Relaxed surfaces of AgCu2SbTe4 (I-42m)

Miller indices refer to the conventional cell with roughly a = 6.3 Å, c = 12.4 Å. A slab's termination, or an adsorbate's site, needn't be the most stable one. Unless it was free, the lattice is the bulk crystal's, which may come from another functional.

A (105) slab (10 Ag, 20 Cu, 10 Sb and 40 Te atoms), relaxed in r2SCAN+rVV10 with the first 26 atoms held:
80
Lattice="12.3634 0 0 -3.0908 16.6052 0 0 0 25.876" pbc="T T F"
Cu 0 11.963 11.242
Cu 6.182 11.963 11.242
Te 1.567 7.147 11.723
Te 7.749 7.147 11.723
Sb 0 2.222 11.807
Sb 6.182 2.222 11.807
Te -1.524 13.903 11.892
Te 4.658 13.903 11.892
Cu 3.091 9.087 12.373
Cu 9.273 9.087 12.373
Te 4.614 4.311 12.838
Te 10.796 4.311 12.838
Ag 0 15.951 12.938
Ag 6.182 15.951 12.938
Te 1.524 10.985 13.038
Te 7.705 10.985 13.038
Cu 0 6.21 13.503
Cu 6.182 6.21 13.503
Te 1.567 1.394 13.984
Te 7.749 1.394 13.984
Sb 3.091 13.074 14.069
Sb 9.273 13.074 14.069
Te 4.658 8.149 14.153
Te 10.84 8.149 14.153
Cu 3.091 3.333 14.634
Cu 9.273 3.333 14.634
Te 5.329 1.72 7.468
Te 10.332 2.673 7.68
Sb -0.96 13.616 7.911
Te -1.538 16.291 8.041
Te 4.1 16.269 8.133
Te 4.955 5.97 8.443
Te -1.169 6.331 8.361
Cu 6.197 3.809 8.527
Cu -0.26 4.047 8.844
Cu 9.181 0.849 9.045
Cu 3.346 1.235 9.008
Sb 6.588 8.07 9.339
Te 7.164 13.444 9.306
Sb 0.479 8.323 9.418
Te 1.396 13.195 9.368
Ag 9.544 12.121 9.543
Te 8.393 3.292 9.624
Cu -2.692 14.762 9.722
Te 1.842 3.194 9.895
Ag 2.168 10.617 10.027
Cu 3.139 15.009 10.135
Te 7.635 16.062 10.503
Ag 3.395 5.438 10.6
Ag 9.792 5.619 10.609
Te 4.795 9.927 10.556
Te -1.539 9.966 10.582
Te 4.585 0.143 10.944
Te 1.494 15.157 14.931
Te 7.853 5.307 15.324
Te 1.583 5.4 15.31
Ag 6.679 9.694 15.256
Ag 0.343 9.82 15.297
Te 7.625 15.859 15.381
Cu 6.21 0.311 15.744
Ag 5.173 4.751 15.82
Te -1.241 12.073 15.965
Cu 0.39 0.557 16.16
Te 5.318 12.036 16.246
Ag 0.324 3.204 16.306
Te 4.497 2.139 16.534
Sb 9.782 7.017 16.502
Sb 3.506 7.149 16.505
Te 10.286 1.884 16.56
Cu 0.245 14.043 16.848
Cu 6.07 14.484 16.843
Cu 9.008 11.255 17.021
Cu 3.129 11.475 17.34
Te 8.074 8.969 17.491
Te 1.918 9.307 17.458
Te 4.066 15.639 17.75
Te -1.534 15.611 17.813
Sb 2.138 1.68 17.972
Te 7.258 12.664 18.177
Te 2.225 13.554 18.393
